Relaxed structures from a DFT study of AlHMe2 adsorbed on α-cristobalite SiO2(101) with 4.9 single silanols per nm²

They can include metastable forms and reference structures, such as a clean host or a free molecule. Learned potentials proposed many of the starting structures, and made any amorphous part.

A slab (AlC2H23O64Si32), relaxed in r2SCAN+rVV10 with the first 40 atoms held:
122
Lattice="12.8567 0 0 -2.0524 12.6918 0 0 0 29" pbc="T T F"
H 7.08 2.814 5
H 3.353 5.987 5
H -0.375 9.16 5
H 8.755 12.333 5
H 1.73 0.184 5.474
H 10.859 3.357 5.474
H 7.132 6.53 5.474
H 3.405 9.703 5.474
O 5.86 1.102 6.332
O 2.133 4.275 6.332
O 11.262 7.448 6.332
O 7.535 10.621 6.332
Si 6.589 2.542 6.355
Si 2.862 5.715 6.355
Si -0.866 8.888 6.355
Si 8.264 12.061 6.355
Si 2.254 0.294 6.843
O 9.267 0.518 6.773
Si 11.383 3.467 6.843
O 5.539 3.691 6.773
Si 7.656 6.64 6.843
O 1.812 6.864 6.773
Si 3.929 9.813 6.843
O 10.941 10.037 6.773
O 0 2.816 6.898
O 9.129 5.989 6.898
O 5.402 9.162 6.898
O 1.675 12.335 6.898
Si 5.232 0.017 7.345
O 2.383 1.84 7.29
Si 1.505 3.19 7.345
O 11.512 5.013 7.29
Si 10.634 6.363 7.345
O 7.785 8.186 7.29
Si 6.907 9.536 7.345
O 4.058 11.358 7.29
O 7.806 2.577 7.414
O 4.078 5.75 7.414
O 0.351 8.923 7.414
O 9.48 12.096 7.414
Si 1.645 8.062 7.849
Si 10.784 11.24 7.849
Si 9.106 1.72 7.857
O 10.409 2.675 7.863
Si 5.377 4.891 7.856
O 6.679 5.849 7.863
O 2.954 9.012 7.867
O -0.773 12.195 7.864
O 5.271 0.659 8.823
O 1.538 3.833 8.821
O 10.658 7.018 8.82
O 6.9 10.142 8.841
O 1.383 7.477 9.327
O 8.933 1.166 9.366
O 5.193 4.316 9.354
O 10.614 10.665 9.352
O 0.125 2.128 10.223
O 9.245 5.305 10.207
O 1.862 11.629 10.245
Si 4.636 0.386 10.278
Si 0.888 3.556 10.266
Si 10.025 6.719 10.265
Si 6.29 9.93 10.318
O 5.535 8.511 10.418
O 3.579 1.557 10.626
O -0.15 4.739 10.62
O 8.98 7.897 10.656
O 5.299 11.145 10.678
Si 1.948 7.626 10.836
Si 9.432 1.364 10.899
Si 5.678 4.506 10.89
O 3.412 6.96 10.905
Si -1.702 10.865 10.868
O 10.905 0.745 11.116
O 7.163 3.905 11.099
O -0.231 10.256 11.082
O 2.116 9.181 11.241
O 9.548 2.925 11.304
O 5.786 6.06 11.306
O -1.628 12.418 11.282
O 5.8 0.445 11.399
Si 12.452 1.109 11.375
O 2.055 3.577 11.384
Si 8.699 4.296 11.363
O 11.188 6.751 11.382
Si 4.882 7.4 11.417
O 7.532 9.989 11.368
Si 1.324 10.58 11.366
Si 8.833 9.111 11.695
Si 3.365 2.704 11.754
O 4.651 3.68 11.829
Si -0.358 5.874 11.758
O 0.926 6.853 11.827
O 10.135 10.032 11.818
Si 5.063 12.29 11.808
O 8.398 0.582 11.861
O -0.187 1.811 12.828
O 8.889 5.055 12.799
O 1.532 11.236 12.839
O 4.754 7.924 12.927
H 0.705 1.744 13.195
O 2.997 2.017 13.183
H 9.769 4.979 13.194
O -0.727 5.179 13.181
O 8.533 8.425 13.196
H 2.422 11.171 13.211
O 4.708 11.636 13.245
H 8.572 7.456 13.252
H 3.446 1.2 13.42
H -0.354 4.309 13.363
H 5.376 8.537 13.367
H 5.313 10.977 13.633
H 8.508 11.661 13.678
H 6.194 9.606 14.115
C 8.674 11.121 14.617
Al 7.728 9.412 14.694
H 9.756 11.013 14.741
H 8.329 11.786 15.415
H 7.381 7.134 15.838
C 7.853 8.082 16.116
H 8.89 7.862 16.387
H 7.354 8.415 17.031

A slab (AlC2H23O64Si32), relaxed in r2SCAN+rVV10 with the first 40 atoms held:
122
Lattice="12.8567 0 0 -2.0524 12.6918 0 0 0 29" pbc="T T F"
H 7.08 2.814 5
H 3.353 5.987 5
H -0.375 9.16 5
H 8.755 12.333 5
H 1.73 0.184 5.474
H 10.859 3.357 5.474
H 7.132 6.53 5.474
H 3.405 9.703 5.474
O 5.86 1.102 6.332
O 2.133 4.275 6.332
O 11.262 7.448 6.332
O 7.535 10.621 6.332
Si 6.589 2.542 6.355
Si 2.862 5.715 6.355
Si -0.866 8.888 6.355
Si 8.264 12.061 6.355
Si 2.254 0.294 6.843
O 9.267 0.518 6.773
Si 11.383 3.467 6.843
O 5.539 3.691 6.773
Si 7.656 6.64 6.843
O 1.812 6.864 6.773
Si 3.929 9.813 6.843
O 10.941 10.037 6.773
O 0 2.816 6.898
O 9.129 5.989 6.898
O 5.402 9.162 6.898
O 1.675 12.335 6.898
Si 5.232 0.017 7.345
O 2.383 1.84 7.29
Si 1.505 3.19 7.345
O 11.512 5.013 7.29
Si 10.634 6.363 7.345
O 7.785 8.186 7.29
Si 6.907 9.536 7.345
O 4.058 11.358 7.29
O 7.806 2.577 7.414
O 4.078 5.75 7.414
O 0.351 8.923 7.414
O 9.48 12.096 7.414
Si 9.109 1.72 7.849
Si 5.378 4.891 7.849
Si 1.653 8.065 7.849
O 10.407 2.679 7.861
O 6.676 5.852 7.864
O 2.953 9.021 7.865
Si 10.776 11.236 7.854
O -0.775 12.188 7.864
O 5.252 0.632 8.837
O 1.52 3.833 8.825
O 10.662 7.02 8.816
O 6.889 10.191 8.819
O 8.941 1.145 9.345
O 5.194 4.304 9.343
O 1.494 7.464 9.342
O 10.552 10.66 9.347
O 9.161 5.39 10.213
Si 9.971 6.789 10.249
Si 4.589 0.436 10.295
O 0.1 2.169 10.268
Si 0.862 3.596 10.277
O 5.445 8.596 10.315
Si 6.241 10.017 10.281
O 1.687 11.749 10.306
O 3.607 1.686 10.594
O -0.162 4.802 10.611
O 8.963 8.007 10.569
O 5.243 11.225 10.636
Si 9.421 1.402 10.872
Si 5.68 4.531 10.87
Si 1.928 7.712 10.88
Si 11.054 10.854 10.877
O 10.879 0.77 11.141
O 7.148 3.928 11.133
O -0.337 10.217 11.062
O 9.562 2.979 11.195
O 5.802 6.117 11.186
O 3.403 7.112 11.2
O 2.054 9.282 11.209
Si 4.955 7.466 11.349
O -1.669 12.417 11.254
O 5.734 0.445 11.434
Si 12.431 1.116 11.394
O 2.029 3.644 11.398
Si 8.695 4.327 11.352
O 11.122 6.786 11.384
O 7.433 10.019 11.366
Si 1.19 10.638 11.379
Si -0.406 5.938 11.743
Si 8.721 9.118 11.724
O 8.339 0.694 11.825
Si 3.357 2.789 11.752
O 4.621 3.8 11.845
O 0.861 6.943 11.815
Si 5.051 12.346 11.813
O 10.018 10.071 11.852
O 8.919 5.004 12.817
O -0.193 1.766 12.865
O 5.27 8.05 12.889
O 1.39 11.237 12.872
H 6.221 8.197 13.085
O 8.259 8.367 13.102
H 0.709 1.72 13.21
O 3.011 2.072 13.17
H 9.814 4.942 13.177
O -0.758 5.259 13.178
H 8.685 7.534 13.336
O 4.997 11.707 13.282
H 3.519 1.295 13.425
H 1.975 10.712 13.447
H -0.242 4.503 13.472
H 4.35 11.014 13.516
H 2.251 6.781 13.927
H 3.365 9.793 13.923
Al 4.172 8.457 14.47
H 3.616 5.967 14.687
C 3.024 6.889 14.69
H 6.252 9.707 15.343
H 2.509 6.924 15.656
C 5.604 8.908 15.719
H 6.245 8.049 15.945
H 5.207 9.257 16.677

A slab (AlC2H23O64Si32), relaxed in r2SCAN+rVV10 with the first 40 atoms held:
122
Lattice="12.8567 0 0 -2.0524 12.6918 0 0 0 29" pbc="T T F"
H 7.08 2.814 5
H 3.353 5.987 5
H -0.375 9.16 5
H 8.755 12.333 5
H 1.73 0.184 5.474
H 10.859 3.357 5.474
H 7.132 6.53 5.474
H 3.405 9.703 5.474
O 5.86 1.102 6.332
O 2.133 4.275 6.332
O 11.262 7.448 6.332
O 7.535 10.621 6.332
Si 6.589 2.542 6.355
Si 2.862 5.715 6.355
Si -0.866 8.888 6.355
Si 8.264 12.061 6.355
Si 2.254 0.294 6.843
O 9.267 0.518 6.773
Si 11.383 3.467 6.843
O 5.539 3.691 6.773
Si 7.656 6.64 6.843
O 1.812 6.864 6.773
Si 3.929 9.813 6.843
O 10.941 10.037 6.773
O 0 2.816 6.898
O 9.129 5.989 6.898
O 5.402 9.162 6.898
O 1.675 12.335 6.898
Si 5.232 0.017 7.345
O 2.383 1.84 7.29
Si 1.505 3.19 7.345
O 11.512 5.013 7.29
Si 10.634 6.363 7.345
O 7.785 8.186 7.29
Si 6.907 9.536 7.345
O 4.058 11.358 7.29
O 7.806 2.577 7.414
O 4.078 5.75 7.414
O 0.351 8.923 7.414
O 9.48 12.096 7.414
Si 5.381 4.893 7.849
Si 1.651 8.064 7.848
Si 10.782 11.238 7.849
Si 9.102 1.717 7.854
O 10.407 2.67 7.864
O 6.679 5.853 7.861
O 2.949 9.025 7.864
O -0.774 12.195 7.865
O 5.214 0.672 8.819
O 1.524 3.805 8.837
O 10.649 7.007 8.825
O 6.935 10.193 8.816
O 8.877 1.141 9.348
O 5.213 4.319 9.345
O 1.468 7.477 9.343
O 10.624 10.636 9.342
O 5.433 8.564 10.213
Si 6.244 9.963 10.248
Si 4.565 0.5 10.28
O 0.01 2.231 10.306
Si 0.861 3.609 10.295
O 9.228 5.343 10.267
Si 9.991 6.77 10.276
O 1.716 11.77 10.315
O 3.567 1.708 10.634
O -0.121 4.86 10.593
O 8.967 7.977 10.61
O 5.236 11.182 10.568
Si 9.378 1.336 10.877
Si 5.692 4.576 10.872
Si 1.953 7.704 10.87
Si 11.057 10.886 10.881
O 10.844 0.7 11.063
O 7.15 3.944 11.142
O 3.421 7.103 11.134
O 5.834 6.153 11.194
O 2.075 9.291 11.184
O -0.325 10.287 11.201
O -1.674 12.456 11.208
O 9.511 2.899 11.254
Si 1.228 10.64 11.348
O 5.758 0.502 11.366
Si 12.371 1.121 11.379
O 2.005 3.618 11.434
Si 8.703 4.291 11.394
O 11.158 6.817 11.398
Si 4.968 7.502 11.353
O 7.395 9.961 11.384
Si 8.723 9.111 11.743
Si 4.992 12.292 11.723
Si 3.375 2.828 11.812
O 4.61 3.868 11.825
Si -0.371 5.963 11.752
O 0.893 6.974 11.844
O 9.99 10.116 11.816
O 8.342 0.554 11.852
O 5.193 8.179 12.817
O 12.573 1.719 12.872
O 8.937 4.942 12.865
O 1.547 11.222 12.888
H 2.499 11.37 13.082
O 4.529 11.54 13.1
H 9.839 4.895 13.209
O -0.716 5.245 13.169
H 6.089 8.118 13.176
O 8.371 8.431 13.177
O 3.322 2.187 13.28
H 4.954 10.707 13.333
H 0.3 1.192 13.447
H -0.208 4.469 13.425
H 2.675 1.493 13.513
H 8.881 7.668 13.465
H 1.691 0.269 13.919
H -1.438 9.924 13.906
Al 0.45 11.63 14.47
H -0.089 9.141 14.726
C -0.69 10.056 14.691
H 4.578 0.197 15.337
H -1.236 10.106 15.639
C 1.879 12.092 15.717
H 2.521 11.236 15.951
H 1.48 12.447 16.672

A slab (AlC2H23O64Si32), relaxed in r2SCAN+rVV10 with the first 40 atoms held:
122
Lattice="12.8567 0 0 -2.0524 12.6918 0 0 0 29" pbc="T T F"
H 7.08 2.814 5
H 3.353 5.987 5
H -0.375 9.16 5
H 8.755 12.333 5
H 1.73 0.184 5.474
H 10.859 3.357 5.474
H 7.132 6.53 5.474
H 3.405 9.703 5.474
O 5.86 1.102 6.332
O 2.133 4.275 6.332
O 11.262 7.448 6.332
O 7.535 10.621 6.332
Si 6.589 2.542 6.355
Si 2.862 5.715 6.355
Si -0.866 8.888 6.355
Si 8.264 12.061 6.355
Si 2.254 0.294 6.843
O 9.267 0.518 6.773
Si 11.383 3.467 6.843
O 5.539 3.691 6.773
Si 7.656 6.64 6.843
O 1.812 6.864 6.773
Si 3.929 9.813 6.843
O 10.941 10.037 6.773
O 0 2.816 6.898
O 9.129 5.989 6.898
O 5.402 9.162 6.898
O 1.675 12.335 6.898
Si 5.232 0.017 7.345
O 2.383 1.84 7.29
Si 1.505 3.19 7.345
O 11.512 5.013 7.29
Si 10.634 6.363 7.345
O 7.785 8.186 7.29
Si 6.907 9.536 7.345
O 4.058 11.358 7.29
O 7.806 2.577 7.414
O 4.078 5.75 7.414
O 0.351 8.923 7.414
O 9.48 12.096 7.414
Si 9.099 1.716 7.849
Si 5.381 4.894 7.849
O 10.409 2.666 7.867
O 6.681 5.849 7.865
Si 1.651 8.066 7.857
O 2.954 9.021 7.862
Si 10.778 11.237 7.856
O -0.775 12.195 7.863
O 5.256 0.671 8.82
O 1.498 3.797 8.841
O 10.673 7.006 8.823
O 6.941 10.179 8.821
O 8.838 1.131 9.328
O 5.211 4.32 9.352
O 1.477 7.512 9.366
O 10.595 10.662 9.353
O 9.319 5.282 10.245
O 5.528 8.473 10.223
O 1.791 11.65 10.207
Si 4.623 0.372 10.266
Si 0.888 3.583 10.317
Si 10.039 6.732 10.278
Si 6.291 9.901 10.266
O 0.134 2.164 10.418
O 8.982 7.902 10.627
O 5.252 11.084 10.62
O 3.578 1.549 10.659
O -0.103 4.798 10.679
Si 9.403 1.279 10.836
O 10.867 0.614 10.905
Si 5.754 4.519 10.867
Si 1.978 7.709 10.898
Si 11.081 10.851 10.889
O 7.224 3.911 11.08
O 3.451 7.089 11.114
O -0.291 10.25 11.098
O 9.571 2.834 11.241
O 5.827 6.072 11.283
O 2.094 9.27 11.304
O -1.668 12.405 11.305
O 5.787 0.404 11.383
Si 12.337 1.054 11.416
O 2.131 3.643 11.366
Si 8.779 4.234 11.365
O 11.203 6.791 11.398
Si 4.997 7.455 11.374
O 7.458 9.922 11.384
Si 1.245 10.64 11.363
Si 3.432 2.766 11.695
O 8.381 0.506 11.827
O 4.735 3.685 11.817
Si -0.338 5.943 11.808
Si 8.768 9.049 11.755
O 10.053 10.025 11.829
Si 5.045 12.219 11.758
O 0.944 6.927 11.861
O 8.986 4.89 12.838
O 5.213 8.157 12.827
O 1.435 11.398 12.8
O 12.21 1.577 12.926
O 3.131 2.085 13.199
H 9.876 4.825 13.211
O -0.694 5.291 13.246
H 6.104 8.089 13.196
O 8.399 8.362 13.184
H 2.315 11.323 13.194
O 4.677 11.522 13.181
H 3.169 1.117 13.259
H -0.026 2.191 13.366
H 8.849 7.545 13.42
H 5.047 10.652 13.361
H -0.09 4.63 13.633
H 3.087 5.33 13.64
H 0.789 3.261 14.116
C 3.26 4.802 14.584
Al 2.328 3.086 14.689
H 4.343 4.705 14.707
H 2.912 5.474 15.376
H 2.015 0.822 15.873
C 2.473 1.782 16.132
H 3.514 1.583 16.405
H 1.971 2.124 17.041

A slab (AlC2H23O64Si32), relaxed in r2SCAN+rVV10 with the first 40 atoms held:
122
Lattice="12.8567 0 0 -2.0524 12.6918 0 0 0 29" pbc="T T F"
H 7.08 2.814 5
H 3.353 5.987 5
H -0.375 9.16 5
H 8.755 12.333 5
H 1.73 0.184 5.474
H 10.859 3.357 5.474
H 7.132 6.53 5.474
H 3.405 9.703 5.474
O 5.86 1.102 6.332
O 2.133 4.275 6.332
O 11.262 7.448 6.332
O 7.535 10.621 6.332
Si 6.589 2.542 6.355
Si 2.862 5.715 6.355
Si -0.866 8.888 6.355
Si 8.264 12.061 6.355
Si 2.254 0.294 6.843
O 9.267 0.518 6.773
Si 11.383 3.467 6.843
O 5.539 3.691 6.773
Si 7.656 6.64 6.843
O 1.812 6.864 6.773
Si 3.929 9.813 6.843
O 10.941 10.037 6.773
O 0 2.816 6.898
O 9.129 5.989 6.898
O 5.402 9.162 6.898
O 1.675 12.335 6.898
Si 5.232 0.017 7.345
O 2.383 1.84 7.29
Si 1.505 3.19 7.345
O 11.512 5.013 7.29
Si 10.634 6.363 7.345
O 7.785 8.186 7.29
Si 6.907 9.536 7.345
O 4.058 11.358 7.29
O 7.806 2.577 7.414
O 4.078 5.75 7.414
O 0.351 8.923 7.414
O 9.48 12.096 7.414
Si 5.375 4.891 7.848
Si 1.655 8.069 7.844
Si 9.1 1.72 7.852
O 10.411 2.666 7.866
O 6.681 5.843 7.865
O 2.954 9.025 7.862
Si 10.778 11.236 7.856
O -0.776 12.193 7.864
O 5.271 0.667 8.818
O 10.693 6.969 8.84
O 6.952 10.184 8.82
O 1.502 3.784 8.853
O 5.132 4.32 9.335
O 1.494 7.495 9.343
O 8.849 1.174 9.351
O 10.592 10.654 9.354
O 9.289 5.241 10.232
O 5.562 8.455 10.207
O 1.74 11.693 10.194
Si 4.604 0.402 10.255
Si 0.914 3.56 10.339
Si 10.038 6.672 10.283
Si 6.312 9.888 10.265
O 0.112 2.155 10.401
O 3.598 1.607 10.616
O 8.996 7.862 10.611
O 5.264 11.06 10.627
O -0.081 4.782 10.711
Si 5.698 4.486 10.842
Si 9.369 1.311 10.875
O 7.163 3.829 10.933
Si 2.018 7.739 10.854
Si 11.075 10.82 10.893
O 10.839 0.659 10.979
O 3.474 7.1 11.105
O -0.29 10.234 11.101
O 5.846 6.043 11.249
O 2.133 9.305 11.221
Si 1.247 10.651 11.338
O -1.704 12.374 11.325
O 5.764 0.372 11.379
Si 12.348 1.053 11.425
O 9.504 2.848 11.372
O 2.105 3.593 11.432
Si 8.667 4.242 11.361
O 11.185 6.703 11.432
Si 5.032 7.431 11.353
O 7.482 9.896 11.381
Si 8.777 8.994 11.749
O 8.352 0.494 11.838
Si 3.423 2.716 11.786
O 4.689 3.719 11.842
Si -0.282 5.969 11.79
O 0.96 6.995 11.82
O 10.06 9.977 11.835
Si 5.022 12.197 11.755
O 8.719 5.015 12.775
O 5.254 8.124 12.812
O 1.45 11.347 12.8
C 12.358 1.701 13.155
O 3.204 2.002 13.222
H 11.777 2.632 13.155
H 8.674 7.328 13.23
H 6.158 8.08 13.157
O 8.42 8.259 13.158
H 2.351 11.319 13.152
O 4.663 11.492 13.179
H 3.285 1.043 13.261
O -0.411 5.382 13.315
H 5.018 10.61 13.335
H 0.506 1.916 13.522
H 9.247 4.617 13.526
H 11.896 0.952 13.807
H 0.413 5.368 13.809
H 11.041 4.724 14.349
H 8.916 1.176 14.351
O 10.315 4.135 14.606
C 9.363 1.271 15.344
Al 10.712 2.655 15.398
H 9.755 0.292 15.628
H 8.544 1.496 16.034
H 12.031 2.663 16.271
